Relaxed surfaces of NiFe2O4 (Imma)

Miller indices refer to the conventional cell with roughly a = 5.9 Å, b = 5.9 Å, c = 8.3 Å. A slab's termination, or an adsorbate's site, needn't be the most stable one. Unless it was free, the lattice is the bulk crystal's, which may come from another functional.

A (101) slab with H added as an adsorbate (16 Fe, 1 H, 8 Ni and 32 O atoms, net moment 11 μB), relaxed in r2SCAN+U with the first 17 atoms held:
57
Lattice="5.9035 0 0 0 10.228 0 0 0 23.8037" pbc="T T F"
Fe 1.485 0.864 6.012
Fe 1.462 4.325 6.684
Fe 4.444 9.225 6.814
O 1.468 2.501 6.875
O 2.843 10.11 6.906
O 0.09 10.178 6.914
O 2.991 5.111 7.09
O 5.853 5.135 7.144
O 4.409 2.518 7.202
O 4.453 7.52 7.2
O 1.332 7.586 7.346
Fe 4.404 4.212 8.023
Ni 2.959 1.688 8.215
Ni 5.868 1.683 8.203
Ni 2.938 6.749 8.238
Ni 5.876 6.753 8.282
Fe 1.472 9.257 8.254
O 1.454 0.764 9.258
O 4.48 5.897 9.298
O 4.41 0.857 9.433
O 5.847 3.328 9.447
O 3.004 3.363 9.429
O 1.435 6.028 9.491
O 0.058 8.464 9.48
O 2.865 8.481 9.468
Fe 1.459 4.239 10.12
Fe 4.413 9.342 10.126
Fe 4.423 2.593 10.578
Fe 1.495 7.579 10.729
Fe 1.406 0.79 11.155
Fe 4.433 5.878 11.2
O 2.972 1.671 11.793
O 4.423 4.1 11.846
O 5.76 1.631 11.862
O 0.055 6.776 11.855
O 2.914 6.8 11.873
O 1.463 9.281 11.873
O 1.489 4.278 11.991
O 4.426 9.347 12.028
Fe 4.263 0.822 12.9
Ni 0.006 8.401 13.023
Ni 0.06 3.354 13.087
Ni 2.91 3.378 13.102
Ni 2.931 8.459 13.136
Fe 1.49 5.893 13.299
O 1.504 2.426 14.139
O 4.478 2.421 14.072
O 1.435 7.636 14.077
O 0.049 4.998 14.227
O 2.928 5.031 14.248
O 4.461 7.741 14.391
O 3.217 10.204 14.414
Fe 4.454 5.903 14.539
Fe 1.603 0.841 14.914
H 4.578 2.354 15.026
Fe 4.778 9.385 15.266
O 0.221 0.193 15.86

A (101) slab with H added as an adsorbate (16 Fe, 1 H, 8 Ni and 32 O atoms, net moment 13 μB), relaxed in r2SCAN+U with the first 17 atoms held:
57
Lattice="5.9035 0 0 0 10.228 0 0 0 23.8037" pbc="T T F"
Fe 1.485 0.864 6.012
Fe 1.462 4.325 6.684
Fe 4.444 9.225 6.814
O 1.468 2.501 6.875
O 2.843 10.11 6.906
O 0.09 10.178 6.914
O 2.991 5.111 7.09
O 5.853 5.135 7.144
O 4.409 2.518 7.202
O 4.453 7.52 7.2
O 1.332 7.586 7.346
Fe 4.404 4.212 8.023
Ni 2.959 1.688 8.215
Ni 5.868 1.683 8.203
Ni 2.938 6.749 8.238
Ni 5.876 6.753 8.282
Fe 1.472 9.257 8.254
O 1.463 0.764 9.263
O 4.48 5.906 9.287
O 4.416 0.86 9.441
O 5.827 3.328 9.432
O 2.994 3.357 9.438
O 1.428 6.02 9.498
O 0.047 8.464 9.477
O 2.868 8.479 9.47
Fe 1.438 4.224 10.099
Fe 4.409 9.351 10.163
Fe 4.409 2.544 10.586
Fe 1.468 7.602 10.715
Fe 1.48 0.798 11.17
Fe 4.446 5.921 11.178
O 3.026 1.668 11.841
O 4.436 4.142 11.783
O 1.473 9.27 11.845
O 5.845 1.717 11.861
O 0.057 6.801 11.878
O 2.888 6.776 11.867
O 1.417 4.222 12.004
O 4.427 9.38 12.045
Ni 0.008 3.376 13.004
Ni 2.973 3.39 13.041
Fe 4.415 0.863 13.096
Ni 0.019 8.471 13.097
Ni 2.928 8.47 13.087
Fe 1.494 5.94 13.241
O 4.548 2.561 13.97
O 1.477 7.605 14.094
O 0.07 4.949 14.153
O 2.879 5.012 14.233
O 1.497 2.689 14.296
O 4.425 7.62 14.406
O 3.069 10.204 14.358
O 5.77 10.164 14.368
Fe 4.436 5.804 14.519
Fe 1.451 0.822 14.674
H 1.457 3.385 14.965
Fe 4.409 9.25 15.317

A (101) slab with H added as an adsorbate (16 Fe, 1 H, 8 Ni and 32 O atoms, net moment 13 μB), relaxed in r2SCAN+U with the first 17 atoms held:
57
Lattice="5.9035 0 0 0 10.228 0 0 0 23.8037" pbc="T T F"
Fe 1.485 0.864 6.012
Fe 1.462 4.325 6.684
Fe 4.444 9.225 6.814
O 1.468 2.501 6.875
O 2.843 10.11 6.906
O 0.09 10.178 6.914
O 2.991 5.111 7.09
O 5.853 5.135 7.144
O 4.409 2.518 7.202
O 4.453 7.52 7.2
O 1.332 7.586 7.346
Fe 4.404 4.212 8.023
Ni 2.959 1.688 8.215
Ni 5.868 1.683 8.203
Ni 2.938 6.749 8.238
Ni 5.876 6.753 8.282
Fe 1.472 9.257 8.254
O 1.461 0.775 9.183
O 4.479 5.905 9.29
O 2.998 3.343 9.447
O 4.41 0.861 9.463
O 5.836 3.313 9.454
O 1.422 6.034 9.489
O 0.07 8.498 9.528
O 2.842 8.512 9.518
Fe 1.451 4.233 10.126
Fe 4.408 9.357 10.217
Fe 4.416 2.555 10.611
Fe 1.469 7.562 10.732
Fe 1.461 0.843 11.033
Fe 4.436 5.912 11.195
O 4.417 4.137 11.793
O 2.889 6.8 11.847
O 2.973 1.633 11.862
O 5.857 1.63 11.867
O 0.055 6.806 11.87
O 1.462 4.269 11.979
O 4.416 9.347 12.091
O 1.465 9.453 12.072
Fe 4.415 0.884 13.142
Ni 2.952 3.385 13.051
Ni 5.879 3.384 13.057
Ni 2.957 8.392 13.131
Ni 5.883 8.398 13.138
Fe 1.465 5.876 13.301
Fe 1.465 0.568 13.767
O 4.413 2.48 14.044
O 1.465 2.453 14.14
O 1.471 7.581 14.101
O 0.057 4.981 14.263
O 2.874 4.981 14.26
O 3.033 10.147 14.422
O 5.799 10.15 14.424
O 4.419 7.578 14.461
Fe 4.416 5.749 14.672
H 1.47 2.802 15.035
Fe 4.416 9.226 15.336

A (101) slab with H added as an adsorbate (16 Fe, 1 H, 8 Ni and 32 O atoms, net moment 13 μB), relaxed in r2SCAN+U with the first 17 atoms held:
57
Lattice="5.9035 0 0 0 10.228 0 0 0 23.8037" pbc="T T F"
Fe 1.485 0.864 6.012
Fe 1.462 4.325 6.684
Fe 4.444 9.225 6.814
O 1.468 2.501 6.875
O 2.843 10.11 6.906
O 0.09 10.178 6.914
O 2.991 5.111 7.09
O 5.853 5.135 7.144
O 4.409 2.518 7.202
O 4.453 7.52 7.2
O 1.332 7.586 7.346
Fe 4.404 4.212 8.023
Ni 2.959 1.688 8.215
Ni 5.868 1.683 8.203
Ni 2.938 6.749 8.238
Ni 5.876 6.753 8.282
Fe 1.472 9.257 8.254
O 1.462 0.759 9.237
O 4.476 5.899 9.254
O 4.408 0.859 9.436
O 5.824 3.334 9.457
O 3.012 3.363 9.451
O 1.423 6.029 9.519
O 0.047 8.452 9.505
O 2.863 8.474 9.489
Fe 1.454 4.223 10.132
Fe 4.407 9.361 10.187
Fe 4.414 2.546 10.618
Fe 1.469 7.602 10.727
Fe 1.474 0.787 11.138
Fe 4.455 5.888 11.114
O 5.827 1.638 11.809
O 3.01 1.654 11.83
O 1.473 9.261 11.849
O 4.435 4.176 11.881
O 2.94 6.767 11.878
O 1.477 4.264 11.998
O 0.028 6.734 11.956
O 4.427 9.363 12.063
Fe 4.42 0.894 13.096
Ni 0.028 3.301 13.052
Ni 2.928 3.342 13.124
Ni 0.031 8.471 13.104
Ni 2.929 8.48 13.093
Fe 1.568 5.914 13.216
Fe 4.416 5.858 13.986
O 4.442 2.464 14.059
O 1.486 7.584 14.067
O 1.456 2.603 14.246
O 0.127 4.962 14.35
O 2.893 5.018 14.271
O 4.438 7.63 14.374
O 3.021 10.166 14.412
O 5.829 10.162 14.414
Fe 1.472 0.895 14.601
H 0.483 4.475 15.102
Fe 4.425 9.244 15.298

A (101) slab with H added as an adsorbate (16 Fe, 1 H, 8 Ni and 32 O atoms, net moment 13 μB), relaxed in r2SCAN+U with the first 17 atoms held:
57
Lattice="5.9035 0 0 0 10.228 0 0 0 23.8037" pbc="T T F"
Fe 1.485 0.864 6.012
Fe 1.462 4.325 6.684
Fe 4.444 9.225 6.814
O 1.468 2.501 6.875
O 2.843 10.11 6.906
O 0.09 10.178 6.914
O 2.991 5.111 7.09
O 5.853 5.135 7.144
O 4.409 2.518 7.202
O 4.453 7.52 7.2
O 1.332 7.586 7.346
Fe 4.404 4.212 8.023
Ni 2.959 1.688 8.215
Ni 5.868 1.683 8.203
Ni 2.938 6.749 8.238
Ni 5.876 6.753 8.282
Fe 1.472 9.257 8.254
O 1.462 0.759 9.247
O 4.478 5.908 9.304
O 4.411 0.857 9.427
O 5.826 3.327 9.427
O 3.008 3.354 9.423
O 1.427 6.032 9.5
O 0.052 8.472 9.495
O 2.863 8.487 9.485
Fe 1.452 4.221 10.07
Fe 4.409 9.362 10.171
Fe 4.418 2.56 10.599
Fe 1.473 7.603 10.717
Fe 1.465 0.78 11.146
Fe 4.439 5.906 11.201
O 3.01 1.642 11.812
O 5.825 1.641 11.814
O 4.421 4.138 11.814
O 1.466 4.231 11.934
O 0.064 6.802 11.918
O 2.886 6.797 11.897
O 1.469 9.257 11.901
O 4.419 9.358 12.06
Fe 4.419 0.919 13.055
Ni 2.945 3.355 13.089
Ni 5.894 3.354 13.092
Fe 1.472 5.761 13.129
Ni 2.954 8.479 13.092
Ni 5.89 8.483 13.098
O 4.418 2.449 14.076
O 1.473 7.588 14.112
O 1.468 2.614 14.171
O 0.076 5.044 14.221
O 2.868 5.046 14.219
O 2.988 10.147 14.402
O 5.849 10.153 14.401
Fe 4.424 5.821 14.524
O 4.421 7.665 14.502
Fe 1.469 0.937 14.579
H 1.483 7.52 15.068
Fe 4.42 9.346 15.312

A (101) slab with H added as an adsorbate (16 Fe, 1 H, 8 Ni and 32 O atoms, net moment 13 μB), relaxed in r2SCAN+U with the first 17 atoms held:
57
Lattice="5.9035 0 0 0 10.228 0 0 0 23.8037" pbc="T T F"
Fe 1.485 0.864 6.012
Fe 1.462 4.325 6.684
Fe 4.444 9.225 6.814
O 1.468 2.501 6.875
O 2.843 10.11 6.906
O 0.09 10.178 6.914
O 2.991 5.111 7.09
O 5.853 5.135 7.144
O 4.409 2.518 7.202
O 4.453 7.52 7.2
O 1.332 7.586 7.346
Fe 4.404 4.212 8.023
Ni 2.959 1.688 8.215
Ni 5.868 1.683 8.203
Ni 2.938 6.749 8.238
Ni 5.876 6.753 8.282
Fe 1.472 9.257 8.254
O 1.461 0.758 9.252
O 4.475 5.906 9.294
O 4.411 0.859 9.425
O 5.823 3.33 9.429
O 3.012 3.358 9.424
O 1.428 6.031 9.508
O 0.051 8.466 9.496
O 2.863 8.483 9.489
Fe 1.453 4.217 10.072
Fe 4.411 9.364 10.169
Fe 4.418 2.566 10.604
Fe 1.472 7.599 10.721
Fe 1.463 0.783 11.152
Fe 4.438 5.91 11.176
O 3.011 1.65 11.804
O 5.818 1.644 11.808
O 4.418 4.156 11.831
O 1.463 4.225 11.935
O 0.053 6.799 11.925
O 2.894 6.79 11.905
O 1.465 9.253 11.896
O 4.418 9.361 12.057
Fe 4.413 0.915 13.051
Ni 2.933 3.346 13.097
Ni 5.896 3.345 13.1
Fe 1.467 5.742 13.143
Ni 2.948 8.479 13.091
Ni 5.885 8.489 13.1
O 4.413 2.442 14.074
O 1.464 7.579 14.107
O 1.463 2.584 14.163
O 0.08 5.03 14.234
O 2.849 5.026 14.237
Fe 4.415 5.839 14.318
O 2.975 10.15 14.389
O 5.843 10.153 14.405
O 4.412 7.678 14.472
Fe 1.46 0.927 14.638
H 1.47 7.495 15.063
Fe 4.404 9.347 15.306

A (101) slab with H added as an adsorbate (16 Fe, 1 H, 8 Ni and 32 O atoms, net moment 13 μB), relaxed in r2SCAN+U with the first 17 atoms held:
57
Lattice="5.9035 0 0 0 10.228 0 0 0 23.8037" pbc="T T F"
Fe 1.485 0.864 6.012
Fe 1.462 4.325 6.684
Fe 4.444 9.225 6.814
O 1.468 2.501 6.875
O 2.843 10.11 6.906
O 0.09 10.178 6.914
O 2.991 5.111 7.09
O 5.853 5.135 7.144
O 4.409 2.518 7.202
O 4.453 7.52 7.2
O 1.332 7.586 7.346
Fe 4.404 4.212 8.023
Ni 2.959 1.688 8.215
Ni 5.868 1.683 8.203
Ni 2.938 6.749 8.238
Ni 5.876 6.753 8.282
Fe 1.472 9.257 8.254
O 1.461 0.774 9.221
O 4.481 5.902 9.299
O 3.001 3.35 9.449
O 4.411 0.869 9.463
O 5.836 3.317 9.456
O 1.423 6.041 9.486
O 0.057 8.482 9.485
O 2.857 8.495 9.475
Fe 1.451 4.247 10.113
Fe 4.409 9.345 10.148
Fe 4.417 2.577 10.609
Fe 1.473 7.59 10.736
Fe 1.465 0.806 11.089
Fe 4.44 5.902 11.206
O 4.421 4.121 11.832
O 2.9 6.807 11.848
O 2.995 1.639 11.885
O 5.843 1.636 11.893
O 0.052 6.812 11.875
O 1.468 9.33 11.898
O 1.465 4.299 11.968
O 4.42 9.341 12.032
Fe 4.418 0.781 13.014
Ni 0.034 3.424 13.088
Ni 2.901 3.427 13.083
Ni 0.014 8.445 13.11
Ni 2.928 8.44 13.102
Fe 1.468 5.919 13.299
Fe 1.465 0.876 14.017
O 4.417 2.507 14.071
O 1.475 7.626 14.107
O 1.469 2.617 14.202
O 0.04 5.046 14.249
O 2.9 5.047 14.241
O 4.422 7.677 14.419
O 3.048 10.221 14.359
O 5.786 10.222 14.365
Fe 4.421 5.862 14.627
H 4.41 2.526 15.03
Fe 4.416 9.302 15.311

A (101) slab with H added as an adsorbate (16 Fe, 1 H, 8 Ni and 32 O atoms, net moment 13 μB), relaxed in r2SCAN+U with the first 17 atoms held:
57
Lattice="5.9035 0 0 0 10.228 0 0 0 23.8037" pbc="T T F"
Fe 1.485 0.864 6.012
Fe 1.462 4.325 6.684
Fe 4.444 9.225 6.814
O 1.468 2.501 6.875
O 2.843 10.11 6.906
O 0.09 10.178 6.914
O 2.991 5.111 7.09
O 5.853 5.135 7.144
O 4.409 2.518 7.202
O 4.453 7.52 7.2
O 1.332 7.586 7.346
Fe 4.404 4.212 8.023
Ni 2.959 1.688 8.215
Ni 5.868 1.683 8.203
Ni 2.938 6.749 8.238
Ni 5.876 6.753 8.282
Fe 1.472 9.257 8.254
O 1.469 0.756 9.248
O 4.478 5.907 9.307
O 4.414 0.856 9.408
O 5.829 3.341 9.419
O 2.999 3.363 9.425
O 1.425 6.022 9.509
O 0.051 8.464 9.494
O 2.855 8.477 9.486
Fe 1.448 4.219 10.105
Fe 4.405 9.361 10.137
Fe 4.415 2.589 10.582
Fe 1.453 7.586 10.723
Fe 1.519 0.775 11.15
Fe 4.444 5.886 11.205
O 5.873 1.67 11.744
O 3.067 1.627 11.787
O 4.426 4.125 11.835
O 0.055 6.798 11.936
O 2.877 6.764 11.887
O 1.477 9.252 11.901
O 1.463 4.218 11.978
O 4.404 9.36 12.032
Fe 4.566 0.92 12.943
Ni 2.962 8.431 13.012
Ni 0.001 3.317 13.133
Ni 2.931 3.29 13.129
Ni 5.877 8.501 13.118
Fe 1.456 5.747 13.185
O 1.462 2.412 14.133
O 4.393 2.354 14.071
O 1.487 7.627 14.105
O 0.026 5.048 14.236
O 2.881 5.033 14.229
O 4.352 7.78 14.415
O 5.7 10.15 14.382
Fe 4.398 5.919 14.476
Fe 1.305 0.891 14.994
H 1.552 7.777 15.053
Fe 4.112 9.51 15.246
O 2.502 10.059 15.838

A (101) slab (16 Fe, 8 Ni and 32 O atoms, net moment 12 μB), relaxed in r2SCAN+U with the first 17 atoms held:
56
Lattice="5.9035 0 0 0 10.228 0 0 0 23.8037" pbc="T T F"
Fe 1.485 0.864 6.012
Fe 1.462 4.325 6.684
Fe 4.444 9.225 6.814
O 1.468 2.501 6.875
O 2.843 10.11 6.906
O 0.09 10.178 6.914
O 2.991 5.111 7.09
O 5.853 5.135 7.144
O 4.409 2.518 7.202
O 4.453 7.52 7.2
O 1.332 7.586 7.346
Fe 4.404 4.212 8.023
Ni 2.959 1.688 8.215
Ni 5.868 1.683 8.203
Ni 2.938 6.749 8.238
Ni 5.876 6.753 8.282
Fe 1.472 9.257 8.254
O 1.464 0.767 9.241
O 4.481 5.904 9.297
O 4.412 0.855 9.437
O 5.831 3.328 9.43
O 2.994 3.361 9.445
O 1.426 6.024 9.496
O 0.051 8.473 9.483
O 2.867 8.487 9.474
Fe 1.436 4.231 10.105
Fe 4.411 9.349 10.171
Fe 4.414 2.548 10.579
Fe 1.475 7.598 10.723
Fe 1.478 0.797 11.133
Fe 4.454 5.914 11.198
O 3.023 1.658 11.827
O 5.838 1.674 11.82
O 4.463 4.12 11.808
O 0.06 6.817 11.873
O 2.896 6.784 11.858
O 1.478 9.289 11.866
O 1.408 4.239 12.007
O 4.426 9.378 12.063
Fe 4.416 0.888 13.045
Ni 0.013 3.39 13.021
Ni 2.95 3.393 13.065
Ni 0.022 8.462 13.1
Ni 2.93 8.457 13.088
Fe 1.486 5.933 13.279
O 4.556 2.557 13.957
O 1.437 2.621 14.104
O 1.481 7.626 14.102
O 0.038 5.009 14.16
O 2.898 5.032 14.212
O 3.046 0.034 14.397
O 4.422 7.644 14.427
O 5.801 10.196 14.388
Fe 1.446 0.92 14.499
Fe 4.427 5.819 14.613
Fe 4.405 9.282 15.289
